Relaxed point defects in SiN3Ga3C (P3m1)

Each is one defect in a periodic cell, named by the atoms that it adds and removes. Nearby atoms may have rearranged, and its site needn't be the most stable one. Unless it was free, the lattice is the bulk crystal's, which may come from another functional.

C in place of one Ga atom (C13Ga35N36Si12, charge +1), loosely relaxed in r2SCAN:
96
Lattice="0 0 10.3164 9.442 5.4513 0 0 10.9026 0" pbc="T T T"
Si 0.003 5.452 0.011
Si 3.149 5.454 0.001
Si 6.295 5.451 0.008
Si 1.577 8.177 0.002
Si 4.726 8.177 0.003
Si 3.151 10.903 0.008
Si 6.298 10.903 0.002
Si 4.722 13.628 0.003
Si 7.87 13.627 0.002
N 0.003 0.03 1.746
N 1.547 2.709 1.743
N 7.9 8.161 1.745
N 0.003 5.448 1.825
N 3.139 5.447 1.817
N 6.299 5.453 1.821
N 1.578 8.188 1.818
N 4.735 8.171 1.819
N 3.148 10.905 1.822
N 6.308 10.898 1.819
N 4.712 13.622 1.819
N 7.869 13.639 1.818
Ga 0.002 1.816 2.481
Ga 3.123 1.824 2.502
Ga 1.57 4.517 2.503
Ga 4.72 4.542 2.504
Ga 7.887 4.56 2.502
Ga 0.002 7.271 2.505
Ga 3.151 7.269 2.511
Ga 6.323 7.275 2.502
Ga 1.559 10.012 2.503
Ga 4.725 9.993 2.505
Ga 7.876 9.969 2.504
Ga 6.295 12.72 2.511
N 0.002 1.818 4.386
N 3.112 1.83 4.448
N 1.569 4.507 4.449
N 4.722 4.543 4.428
N 7.898 4.567 4.448
N 0.001 7.269 4.43
N 3.15 7.27 4.442
N 6.334 7.28 4.449
N 1.546 10.019 4.449
N 4.723 9.995 4.429
N 6.295 12.72 4.442
N 7.878 9.958 4.451
Ga 4.708 2.725 5.116
Ga 3.141 5.442 5.117
Ga 6.293 5.449 5.11
Ga 0.003 5.456 5.112
Ga 1.571 8.19 5.118
Ga 4.739 8.176 5.115
Ga 3.152 10.902 5.11
Ga 6.305 10.894 5.118
Ga 7.874 13.641 5.118
Ga 0.001 0.066 5.165
Ga 1.519 2.694 5.167
Ga 7.928 8.145 5.167
N 4.663 2.709 7.045
N 3.102 5.411 7.045
N 6.279 5.445 7.031
N 0.003 5.471 7.033
N 1.563 8.243 7.047
N 4.783 8.16 7.043
N 3.167 10.897 7.032
N 6.347 10.86 7.047
N 7.884 13.691 7.047
N 0.001 0.36 7.173
N 1.263 2.546 7.172
N 8.184 7.996 7.174
Ga 3.15 7.27 7.746
C 9.44 7.266 7.7
Ga 6.294 12.721 7.746
Ga 1.51 4.511 7.767
Ga 4.703 4.535 7.754
Ga 7.86 4.615 7.767
Ga 6.353 7.231 7.767
Ga 0.002 7.291 7.755
Ga 4.741 9.985 7.755
Ga 7.936 9.964 7.769
Ga 1.583 10.069 7.768
Ga 3.089 12.683 7.767
C -0.001 1.815 9.454
C 1.573 4.549 9.778
C 4.722 4.542 9.789
C 7.863 4.54 9.778
C 0.002 7.267 9.79
C 3.151 7.271 9.783
C 6.293 7.263 9.777
C 1.582 9.993 9.779
C 4.722 9.994 9.789
C 7.873 10 9.78
C 3.152 12.716 9.778
C 6.295 12.72 9.784
Si 1.577 2.728 10.237
Si 7.868 8.179 10.24
Si 0.001 10.897 10.24

Ga in place of one N atom (C12Ga37N35Si12, charge +2), loosely relaxed in r2SCAN:
96
Lattice="0 0 10.3164 9.442 5.4513 0 0 10.9026 0" pbc="T T T"
Si 1.589 2.72 0.007
Si 0.001 5.427 0.014
Si 3.136 5.437 0.005
Si 1.581 8.127 0.038
Si 4.721 8.176 0.007
Si 7.854 8.171 0.007
Si 0.001 10.898 0.02
Si 6.307 10.886 0.004
Si 4.723 13.626 0.009
Si 7.862 13.577 0.038
Si 6.234 5.476 0.056
Si 3.209 10.927 0.054
N 1.585 2.718 1.805
N 0.001 5.437 1.816
N 3.136 5.439 1.81
N 6.234 5.478 1.823
N 1.576 8.123 1.816
N 4.715 8.178 1.812
N 7.858 8.169 1.806
N 0.001 10.884 1.81
N 3.208 10.929 1.822
N 6.307 10.891 1.809
N 4.729 13.629 1.814
N 7.867 13.574 1.816
Ga 7.815 4.519 2.387
Ga 1.628 9.97 2.387
Ga 0.001 1.821 2.456
Ga 3.153 1.826 2.521
Ga 1.568 4.53 2.51
Ga 4.698 4.534 2.524
Ga 0 7.247 2.521
Ga 3.159 7.249 2.513
Ga 6.288 7.278 2.522
Ga 4.743 9.986 2.523
Ga 7.875 9.981 2.509
Ga 6.283 12.699 2.515
N 7.766 4.517 4.267
N 1.676 9.969 4.267
N 0 1.811 4.373
N 1.563 4.525 4.433
N 4.696 4.536 4.44
N 0 7.27 4.444
N 3.156 7.255 4.436
N 6.294 7.266 4.439
N 4.744 9.987 4.439
N 7.88 9.975 4.432
N 3.147 12.717 4.439
N 6.285 12.705 4.439
Ga 0.001 10.84 4.762
Ga 1.592 8.204 5.038
Ga 7.851 13.655 5.038
Ga 1.56 2.7 5.104
Ga 4.715 2.723 5.113
Ga 0 5.446 5.11
Ga 3.127 5.442 5.107
Ga 6.286 5.441 5.077
Ga 7.881 8.15 5.103
Ga 4.726 8.174 5.111
Ga 3.157 10.892 5.077
Ga 6.316 10.889 5.107
Ga 9.439 15.373 6.814
N 1.55 2.678 7.037
N 4.729 2.742 7.04
N 0.001 5.46 7.035
N 3.092 5.477 7.033
N 6.232 5.473 7.023
N 7.889 8.125 7.036
N 4.713 8.194 7.037
N 1.504 8.31 7.02
N 3.21 10.923 7.023
N 6.354 10.916 7.032
N 7.938 13.76 7.021
Ga 4.64 4.553 7.747
Ga 4.804 10.005 7.746
Ga 3.158 1.832 7.751
Ga 1.547 4.526 7.754
Ga 0 7.228 7.788
Ga 3.165 7.268 7.755
Ga 6.281 7.284 7.75
Ga 9.441 7.262 7.817
Ga 7.899 9.972 7.754
Ga 6.276 12.714 7.755
Ga 7.469 4.504 8.039
Ga 1.969 9.956 8.036
C 0 1.8 9.813
C 1.569 4.528 9.778
C 4.709 4.537 9.777
C 0.001 7.256 9.787
C 3.145 7.258 9.775
C 6.287 7.263 9.776
C 4.734 9.988 9.775
C 7.875 9.978 9.778
C 3.155 12.714 9.777
C 6.297 12.709 9.775
C 7.822 4.523 9.923
C 1.619 9.975 9.922

Ga in place of one N atom (C12Ga37N35Si12, charge +4), loosely relaxed in r2SCAN:
96
Lattice="0 0 10.3164 9.442 5.4513 0 0 10.9026 0" pbc="T T T"
Si 0.001 0.004 0.007
Si 1.602 2.73 0.006
Si 4.723 2.729 0.011
Si 0.001 5.422 0.025
Si 3.139 5.442 0.005
Si 1.577 8.137 0.04
Si 4.72 8.181 0.01
Si 7.841 8.18 0.005
Si 6.304 10.892 0.006
Si 7.867 13.587 0.04
Si 6.248 5.478 0.054
Si 3.196 10.93 0.053
N 1.586 2.726 1.801
N 0.001 5.434 1.82
N 3.145 5.447 1.805
N 6.273 5.459 1.836
N 1.576 8.154 1.829
N 4.72 8.177 1.81
N 7.857 8.177 1.8
N 0 10.899 1.817
N 3.171 10.91 1.835
N 6.299 10.898 1.806
N 4.723 13.627 1.81
N 7.867 13.606 1.829
Ga 0 1.857 2.44
Ga 7.84 4.526 2.449
Ga 1.603 9.978 2.448
Ga 3.153 1.826 2.513
Ga 1.577 4.541 2.504
Ga 4.702 4.533 2.511
Ga 0 7.242 2.503
Ga 3.167 7.252 2.498
Ga 6.29 7.278 2.513
Ga 4.74 9.984 2.511
Ga 7.866 9.991 2.504
Ga 6.275 12.703 2.499
N 0 1.878 4.385
N 1.575 4.543 4.425
N 4.717 4.532 4.429
N 7.849 4.531 4.407
N -0.001 7.257 4.433
N 3.174 7.255 4.423
N 6.301 7.263 4.432
N 1.593 9.982 4.404
N 4.725 9.984 4.429
N 7.867 9.993 4.425
N 3.14 12.714 4.433
N 6.267 12.705 4.424
Ga 0.001 0.07 4.738
Ga 1.61 8.13 5.02
Ga 7.831 13.58 5.021
Ga 1.59 2.74 5.101
Ga 4.708 2.725 5.109
Ga 0 5.429 5.105
Ga 3.147 5.44 5.094
Ga 6.27 5.455 5.094
Ga 4.734 8.177 5.109
Ga 7.852 8.19 5.1
Ga 3.172 10.906 5.094
Ga 6.297 10.889 5.095
Ga 9.439 15.082 6.776
N 1.58 2.698 7.029
N 4.734 2.735 7.036
N 0 5.427 7.03
N 3.098 5.471 7.02
N 6.205 5.477 7.021
N 7.863 8.143 7.028
N 4.708 8.188 7.036
N 1.487 8.259 7.015
N 3.236 10.928 7.022
N 6.346 10.912 7.02
N 7.956 13.708 7.015
Ga 3.166 1.828 7.764
Ga 0.001 2.015 7.825
Ga 1.564 4.542 7.759
Ga 4.62 4.54 7.751
Ga 0.001 7.141 7.835
Ga 3.188 7.235 7.761
Ga 6.273 7.279 7.763
Ga 4.823 9.992 7.751
Ga 7.878 9.989 7.759
Ga 6.253 12.682 7.761
Ga 7.374 4.446 7.999
Ga 2.06 9.902 7.997
C 0 1.804 9.79
C 1.571 4.534 9.776
C 4.715 4.543 9.778
C 0.001 7.252 9.811
C 3.14 7.269 9.774
C 6.284 7.265 9.781
C 4.726 9.994 9.778
C 7.871 9.984 9.777
C 3.157 12.717 9.782
C 6.302 12.72 9.775
C 7.847 4.532 9.861
C 1.594 9.985 9.861

Ga in place of one N atom (C12Ga37N35Si12, charge -2), loosely relaxed in r2SCAN:
96
Lattice="0 0 10.3164 9.442 5.4513 0 0 10.9026 0" pbc="T T T"
Si 4.724 2.741 0.014
Si 0.001 5.466 0.011
Si 3.148 5.47 0.012
Si 6.296 5.469 0.01
Si 1.577 8.193 0.013
Si 4.719 8.193 0.014
Si 3.148 10.92 0.009
Si 6.296 10.921 0.011
Si 7.867 13.644 0.013
N 1.653 2.787 1.683
N 7.788 8.24 1.682
N 0.002 10.826 1.685
N 4.728 2.749 1.814
N 0.001 5.451 1.821
N 3.156 5.47 1.813
N 6.309 5.476 1.818
N 1.571 8.187 1.813
N 4.714 8.199 1.814
N 3.135 10.928 1.818
N 6.287 10.922 1.811
N 7.872 13.638 1.813
Ga 9.441 7.283 2.211
Ga 3.123 1.853 2.524
Ga 1.578 4.527 2.524
Ga 4.734 4.567 2.512
Ga 7.897 4.572 2.525
Ga 0 7.27 2.513
Ga 3.146 7.285 2.508
Ga 6.32 7.304 2.524
Ga 1.547 10.023 2.525
Ga 4.709 10.018 2.512
Ga 7.864 9.979 2.525
Ga 6.295 12.736 2.508
N 4.757 4.581 4.43
N 1.658 4.662 4.434
N 0 7.244 4.431
N 3.147 7.284 4.417
N 6.16 7.308 4.434
Ga 9.441 7.287 4.384
N 1.625 9.881 4.436
N 4.687 10.031 4.429
N 7.78 10.12 4.435
N 6.294 12.738 4.417
N 3.281 12.76 4.433
N 7.823 15.339 4.435
Ga 4.79 2.781 5.123
Ga 0 5.411 5.103
Ga 3.213 5.508 5.122
Ga 6.348 5.499 5.103
Ga 1.577 8.114 5.123
Ga 4.652 8.231 5.123
Ga 3.099 10.949 5.102
Ga 6.227 10.963 5.122
Ga 7.866 13.569 5.122
Ga 1.742 2.838 5.2
Ga 7.701 8.296 5.2
Ga 0.007 10.725 5.202
N 4.748 2.755 7.048
N 0.001 5.464 7.033
N 3.174 5.482 7.047
N 6.3 5.47 7.032
N 1.577 8.163 7.048
N 4.695 8.206 7.048
N 3.145 10.921 7.032
N 6.269 10.935 7.047
N 7.868 13.615 7.047
N 1.646 2.784 7.141
N 7.797 8.237 7.141
N 0.003 10.836 7.143
Ga 0 1.833 7.652
Ga 7.842 4.529 7.756
Ga 1.586 4.597 7.756
Ga 4.733 4.564 7.754
Ga 0 7.273 7.755
Ga 3.147 7.283 7.768
Ga 6.256 7.275 7.756
Ga 1.603 9.979 7.757
Ga 4.71 10.016 7.754
Ga 7.856 10.05 7.756
Ga 3.186 12.727 7.756
Ga 6.295 12.736 7.767
C 0 1.833 9.741
C 7.842 4.541 9.765
C 1.576 4.592 9.765
C 4.72 4.558 9.79
C 0.001 7.286 9.791
C 3.147 7.284 9.795
C 6.264 7.271 9.764
C 1.601 9.992 9.765
C 4.723 10.009 9.79
C 7.867 10.043 9.764
C 3.178 12.722 9.764
C 6.295 12.737 9.795
Si 1.604 2.759 10.237
Si 7.839 8.211 10.237
Si 0.001 10.885 10.24

Ga in place of one N atom (C12Ga37N35Si12, charge +3, atomic moments summing to 0.7 μB), loosely relaxed in r2SCAN:
96
Lattice="0 0 10.3164 9.442 5.4513 0 0 10.9026 0" pbc="T T T"
Si 1.595 2.722 0.005
Si 4.723 2.727 0.009
Si 0.001 5.425 0.018
Si 3.137 5.438 0.005
Si 1.579 8.132 0.041
Si 4.72 8.179 0.009
Si 7.848 8.173 0.006
Si 0.001 10.898 0.015
Si 6.306 10.889 0.005
Si 7.864 13.583 0.04
Si 6.24 5.476 0.056
Si 3.203 10.928 0.055
N 1.583 2.72 1.803
N 0.001 5.436 1.816
N 3.14 5.443 1.808
N 6.254 5.467 1.83
N 1.577 8.14 1.824
N 4.718 8.176 1.811
N 7.86 8.17 1.803
N 0.001 10.89 1.813
N 3.189 10.918 1.829
N 6.304 10.894 1.808
N 4.726 13.627 1.811
N 7.867 13.591 1.824
Ga 7.828 4.524 2.422
Ga 1.615 9.975 2.422
Ga 0.001 1.833 2.454
Ga 3.153 1.825 2.516
Ga 1.571 4.534 2.506
Ga 4.701 4.533 2.517
Ga 0 7.245 2.512
Ga 3.163 7.25 2.506
Ga 6.29 7.277 2.517
Ga 4.742 9.984 2.517
Ga 7.872 9.985 2.505
Ga 6.279 12.701 2.507
N 7.804 4.524 4.335
N 1.639 9.975 4.334
N 0 1.834 4.386
N 1.568 4.533 4.427
N 4.706 4.535 4.433
N 0 7.263 4.438
N 3.165 7.254 4.43
N 6.297 7.265 4.435
N 4.736 9.986 4.433
N 7.874 9.983 4.426
N 3.144 12.716 4.434
N 6.276 12.704 4.431
Ga 0.001 10.896 4.762
Ga 1.601 8.166 5.028
Ga 7.841 13.617 5.029
Ga 1.575 2.719 5.1
Ga 4.712 2.724 5.11
Ga 0 5.438 5.106
Ga 3.136 5.44 5.101
Ga 6.276 5.449 5.083
Ga 4.73 8.176 5.11
Ga 7.867 8.17 5.099
Ga 3.167 10.9 5.084
Ga 6.307 10.889 5.101
Ga 9.44 15.212 6.817
N 1.566 2.692 7.031
N 4.731 2.741 7.036
N 0 5.443 7.031
N 3.095 5.477 7.026
N 6.217 5.479 7.019
N 7.874 8.139 7.03
N 4.71 8.193 7.036
N 1.496 8.285 7.016
N 3.224 10.929 7.02
N 6.349 10.916 7.025
N 7.947 13.735 7.016
Ga 4.632 4.55 7.748
Ga 4.811 10.001 7.748
Ga 3.162 1.833 7.756
Ga -0.001 1.925 7.815
Ga 1.557 4.537 7.756
Ga 0 7.185 7.81
Ga 3.177 7.254 7.759
Ga 6.276 7.284 7.756
Ga 7.886 9.985 7.756
Ga 6.262 12.7 7.758
Ga 7.422 4.482 8.017
Ga 2.016 9.935 8.016
C 0 1.797 9.796
C 1.569 4.529 9.777
C 4.712 4.54 9.777
C 0 7.255 9.799
C 3.142 7.263 9.777
C 6.285 7.264 9.778
C 4.73 9.991 9.776
C 7.873 9.98 9.777
C 3.157 12.715 9.779
C 6.3 12.714 9.775
C 7.833 4.528 9.892
C 1.608 9.98 9.892

Ga in place of one N atom (C12Ga37N35Si12, charge +1, atomic moments summing to 0.7 μB), loosely relaxed in r2SCAN:
96
Lattice="0 0 10.3164 9.442 5.4513 0 0 10.9026 0" pbc="T T T"
Si 1.608 2.734 0.033
Si 0 5.436 0.009
Si 3.145 5.439 0.008
Si 6.256 5.448 0.018
Si 1.577 8.126 0.025
Si 4.721 8.161 0.009
Si 7.84 8.181 0.022
Si 3.187 10.905 0.035
Si 6.297 10.883 0.009
Si 4.722 13.613 0.007
Si 7.86 13.574 0.019
N 1.613 2.733 1.817
N 3.144 5.441 1.814
N 6.251 5.459 1.804
N 1.572 8.121 1.811
N 4.717 8.163 1.816
N 7.834 8.179 1.809
N 3.186 10.911 1.817
N 6.299 10.882 1.815
N 9.441 10.886 1.816
N 4.726 13.617 1.814
N 7.865 13.565 1.805
N 9.436 16.334 1.791
Ga 0.002 1.838 2.405
Ga 1.607 9.96 2.406
Ga 7.822 15.404 2.393
Ga 1.573 4.541 2.517
Ga 4.707 4.526 2.516
Ga 3.153 7.25 2.52
Ga 6.286 7.256 2.525
Ga 4.734 9.974 2.518
Ga 7.871 9.984 2.519
Ga 3.16 12.712 2.53
Ga 6.285 12.694 2.516
Ga 9.438 12.699 2.525
N 0.005 1.864 4.299
N 1.628 9.953 4.301
N 7.783 15.381 4.28
N 1.569 4.537 4.433
N 4.702 4.52 4.433
N 6.303 7.244 4.444
N 3.148 7.256 4.439
N 4.726 9.967 4.434
N 7.872 9.978 4.438
N 3.14 12.699 4.446
N 6.28 12.689 4.433
N 9.438 12.714 4.445
Ga 9.415 16.326 4.73
Ga 1.557 2.708 5.095
Ga 0 5.444 5.12
Ga 3.141 5.44 5.11
Ga 6.297 5.413 5.096
Ga 7.895 8.146 5.093
Ga 1.573 8.192 5.092
Ga 4.729 8.154 5.12
Ga 3.137 10.873 5.095
Ga 6.295 10.877 5.11
Ga 4.714 13.607 5.12
Ga 7.851 13.625 5.096
Ga 9.408 16.312 6.948
N 1.615 2.769 7.031
N 6.235 5.42 7.032
N 0.008 5.454 7.043
N 3.136 5.468 7.03
N 7.912 8.121 7.039
N 1.562 8.22 7.039
N 4.742 8.152 7.043
N 3.215 10.887 7.032
N 6.315 10.85 7.03
N 4.718 13.606 7.042
N 7.824 13.554 7.031
Ga 4.662 4.513 7.75
Ga 6.309 7.228 7.749
Ga 3.155 12.706 7.748
Ga 9.431 12.723 7.749
Ga 1.587 4.588 7.754
Ga 3.173 7.254 7.751
Ga 4.782 9.952 7.755
Ga 7.887 9.995 7.751
Ga 6.256 12.648 7.751
Ga 0.083 2.082 7.934
Ga 1.864 9.902 7.945
Ga 7.587 15.258 7.896
C 1.574 4.536 9.784
C 4.705 4.524 9.778
C -0.001 7.253 9.775
C 3.15 7.252 9.779
C 6.293 7.252 9.774
C 4.729 9.974 9.784
C 7.869 9.981 9.779
C 3.147 12.705 9.779
C 6.285 12.692 9.78
C 0.005 1.839 9.875
C 1.611 9.963 9.879
C 7.825 15.406 9.859
Si 9.436 16.335 10.304

Ga in place of one N atom (C12Ga37N35Si12, charge -1, atomic moments summing to 0.8 μB), loosely relaxed in r2SCAN:
96
Lattice="0 0 10.3164 9.442 5.4513 0 0 10.9026 0" pbc="T T T"
Si 4.728 2.741 0.01
Si 0.004 5.467 0.01
Si 3.152 5.473 0.009
Si 6.295 5.467 0.007
Si 1.578 8.193 0.01
Si 4.72 8.195 0.01
Si 3.149 10.921 0.006
Si 6.297 10.92 0.009
Si 7.869 13.64 0.008
N 1.655 2.789 1.69
N 7.799 8.231 1.696
N 9.439 16.277 1.691
N 4.732 2.747 1.814
N 0.002 5.453 1.821
N 3.159 5.475 1.811
N 6.305 5.474 1.817
N 1.572 8.189 1.815
N 4.716 8.2 1.813
N 3.135 10.926 1.818
N 6.292 10.916 1.814
N 7.87 13.632 1.81
Ga 0.007 1.825 2.175
Ga 3.132 1.852 2.515
Ga 1.585 4.538 2.515
Ga 4.729 4.564 2.507
Ga 7.886 4.56 2.508
Ga 0 7.272 2.508
Ga 3.148 7.288 2.504
Ga 6.312 7.299 2.509
Ga 1.548 10.022 2.511
Ga 4.71 10.017 2.506
Ga 7.867 9.98 2.51
Ga 6.297 12.731 2.503
Ga 0.027 1.84 4.363
N 4.739 4.573 4.426
N 1.655 4.676 4.428
N 3.139 7.314 4.417
N 6.182 7.295 4.429
N 1.565 9.96 4.439
N 4.687 10.027 4.426
N 7.823 10.038 4.438
N 6.294 12.71 4.416
N 9.437 12.707 4.428
N 3.249 12.761 4.432
N 7.797 15.335 4.424
Ga 4.781 2.766 5.118
Ga 0.009 5.427 5.108
Ga 3.207 5.527 5.121
Ga 6.315 5.478 5.106
Ga 1.563 8.152 5.119
Ga 4.657 8.231 5.123
Ga 6.247 10.932 5.118
Ga 3.107 10.951 5.108
Ga 7.854 13.562 5.124
Ga 1.755 2.885 5.221
Ga 9.356 16.158 5.238
Ga 7.662 8.252 5.253
N 4.752 2.752 7.041
N 0.005 5.466 7.033
N 3.176 5.489 7.043
N 6.299 5.47 7.03
N 1.578 8.175 7.041
N 4.708 8.206 7.045
N 3.15 10.922 7.031
N 6.283 10.926 7.04
N 7.872 13.621 7.045
N 1.652 2.789 7.149
N 7.816 8.224 7.15
N 9.441 16.303 7.146
Ga 0.019 1.839 7.683
Ga 7.834 4.529 7.767
Ga 1.593 4.607 7.765
Ga 4.73 4.561 7.752
Ga 0.005 7.278 7.754
Ga 3.15 7.29 7.763
Ga 6.256 7.269 7.768
Ga 1.607 9.986 7.758
Ga 4.719 10.016 7.753
Ga 7.867 10.052 7.763
Ga 3.196 12.727 7.76
Ga 6.299 12.732 7.762
C 0.005 1.832 9.752
C 7.844 4.541 9.768
C 1.579 4.592 9.769
C 4.722 4.558 9.787
C 0.003 7.285 9.789
C 3.149 7.287 9.791
C 6.269 7.272 9.769
C 1.6 9.994 9.765
C 4.724 10.01 9.788
C 7.87 10.038 9.768
C 3.18 12.723 9.767
C 6.297 12.734 9.79
Si 1.612 2.762 10.241
Si 7.843 8.209 10.242
Si 0.002 10.882 10.241

Ga in place of one C atom (C11Ga37N36Si12, charge -1), relaxed in r2SCAN:
96
Lattice="0 0 10.3164 9.442 5.4513 0 0 10.9026 0" pbc="T T T"
Si 0 5.444 0
Si 3.183 5.489 0.005
Si 6.304 5.457 0
Si 1.589 8.126 0.005
Si 4.673 8.191 0.004
Si 3.142 10.907 0.001
Si 6.258 10.941 0.005
Si 4.772 13.642 0.005
Si 7.856 13.581 0.004
Si 1.766 2.837 0.062
Si 7.678 8.29 0.06
Si 0.003 10.681 0.06
N 0.001 5.446 1.813
N 3.171 5.468 1.82
N 6.301 5.454 1.812
N 1.579 8.147 1.82
N 4.697 8.189 1.82
N 3.144 10.905 1.813
N 6.272 10.921 1.82
N 4.747 13.64 1.82
N 7.866 13.6 1.82
N 1.649 2.768 1.882
N 7.796 8.22 1.88
N 0.002 10.816 1.881
Ga 0.001 1.816 2.383
Ga 4.728 4.546 2.515
Ga 1.588 4.578 2.517
Ga 0.001 7.261 2.516
Ga 3.15 7.268 2.531
Ga 6.258 7.263 2.516
Ga 1.599 9.962 2.516
Ga 4.716 9.997 2.516
Ga 7.854 10.03 2.516
Ga 3.187 12.714 2.517
Ga 6.294 12.721 2.531
Ga 7.845 15.414 2.516
N 0 1.815 4.356
N 4.719 4.543 4.439
N 7.837 4.524 4.424
N 1.574 4.579 4.425
N 0 7.273 4.44
N 3.148 7.268 4.447
N 6.263 7.253 4.424
N 1.606 9.975 4.425
N 4.724 9.994 4.439
N 7.868 10.031 4.425
N 3.18 12.704 4.425
N 6.294 12.721 4.447
Ga 1.592 2.736 5.028
Ga 7.85 8.188 5.027
Ga 0.001 10.878 5.028
Ga 4.725 2.73 5.14
Ga 0 5.456 5.142
Ga 3.151 5.453 5.14
Ga 6.293 5.452 5.14
Ga 1.575 8.173 5.139
Ga 4.718 8.181 5.139
Ga 3.151 10.903 5.141
Ga 6.292 10.905 5.14
Ga 7.868 13.625 5.139
N 1.63 2.757 6.923
N 7.812 8.21 6.922
N 0.002 10.835 6.923
N 4.73 2.733 7.054
N 0.001 5.44 7.061
N 3.158 5.455 7.055
N 6.305 5.457 7.06
N 1.574 8.164 7.053
N 4.713 8.184 7.053
N 3.138 10.909 7.061
N 6.285 10.908 7.054
N 7.87 13.616 7.053
Ga 9.44 7.266 7.465
Ga 3.132 1.835 7.753
Ga 1.581 4.52 7.752
Ga 4.73 4.547 7.764
Ga 0 7.258 7.764
Ga 3.149 7.268 7.761
Ga 6.309 7.287 7.751
Ga 1.553 9.995 7.752
Ga 4.712 9.998 7.764
Ga 7.86 9.972 7.752
Ga 6.293 12.72 7.761
Ga 7.89 15.447 7.751
Ga 0.001 1.818 9.665
C 1.633 4.621 9.792
C 4.735 4.551 9.793
C 0 7.253 9.793
C 3.149 7.267 9.787
C 6.198 7.284 9.791
C 1.613 9.9 9.792
C 4.707 10.002 9.793
C 7.805 10.075 9.792
C 3.246 12.733 9.792
C 6.294 12.722 9.787
C 7.833 15.355 9.791

Ga in place of one Si atom (C12Ga37N36Si11, charge -1), relaxed in r2SCAN:
96
Lattice="0 0 10.3164 9.442 5.4513 0 0 10.9026 0" pbc="T T T"
Si 3.148 5.451 0.001
Si 6.294 10.902 0.001
Si 4.714 13.623 0
N 1.572 2.73 1.814
N 4.718 2.723 1.815
N 6.29 5.447 1.813
N 0 5.455 1.814
N 3.147 5.451 1.816
N 1.579 8.176 1.811
N 4.724 8.175 1.813
N 7.87 8.182 1.811
N 3.151 10.899 1.814
N 6.294 10.902 1.816
N 7.862 13.627 1.813
N 0 0 1.951
Ga 3.139 1.812 2.5
Ga 1.572 4.543 2.504
Ga 4.72 4.541 2.504
Ga 7.874 4.546 2.516
Ga 0 7.277 2.496
Ga 3.148 7.269 2.502
Ga 6.302 7.264 2.497
Ga 9.441 7.261 2.516
Ga 1.566 9.998 2.516
Ga 4.72 9.992 2.504
Ga 7.869 9.994 2.503
Ga 6.293 12.72 2.505
N -0.001 1.83 4.45
N 3.146 1.817 4.426
N 1.572 4.546 4.427
N 4.717 4.54 4.427
N 7.856 4.536 4.449
N -0.001 7.268 4.423
N 3.149 7.266 4.426
N 6.294 7.268 4.423
N 1.584 9.987 4.449
N 4.723 9.992 4.427
N 7.867 9.998 4.426
N 6.29 12.718 4.428
Ga 0 0 5.121
Ga 1.575 2.728 5.124
Ga 4.719 2.725 5.121
Ga 3.147 5.451 5.12
Ga 6.29 5.452 5.122
Ga 1.575 8.173 5.121
Ga 4.722 8.175 5.118
Ga 7.865 8.18 5.121
Ga 3.15 10.902 5.124
Ga 6.294 10.902 5.121
Ga 9.441 10.905 5.118
Ga 7.867 13.624 5.122
N 1.583 2.732 7.039
N 4.723 2.727 7.043
N -0.001 5.448 7.041
N 3.147 5.451 7.039
N 6.284 5.457 7.037
N 1.574 8.164 7.036
N 4.718 8.177 7.04
N 7.857 8.184 7.036
N 3.158 10.908 7.039
N 6.293 10.902 7.04
N 7.868 13.615 7.037
N -0.001 0 7.052
Ga 3.147 1.817 7.755
Ga 1.573 4.544 7.755
Ga 4.718 4.543 7.754
Ga 7.855 4.535 7.751
Ga 0 7.267 7.753
Ga 3.147 7.266 7.754
Ga 6.293 7.268 7.753
Ga 9.44 7.282 7.752
Ga 1.584 9.986 7.751
Ga 4.721 9.992 7.755
Ga 7.866 9.995 7.754
Ga 6.293 12.717 7.755
C 0 1.933 9.745
C 7.766 4.484 9.745
C 1.675 9.937 9.744
C 3.139 1.814 9.789
C 4.697 4.536 9.788
C 1.578 4.565 9.788
C 0 7.274 9.786
C 3.161 7.251 9.788
C 6.3 7.263 9.786
C 4.741 9.986 9.788
C 7.859 10.015 9.787
C 6.28 12.703 9.789
Ga -0.001 -0.001 10.275
Si 1.559 2.744 10.309
Si 6.285 5.43 10.309
Si 1.594 8.181 10.306
Si 4.729 8.17 10.314
Si 7.881 8.193 10.307
Si 3.155 10.882 10.309
Si 9.44 10.911 10.315
Si 7.848 13.632 10.309
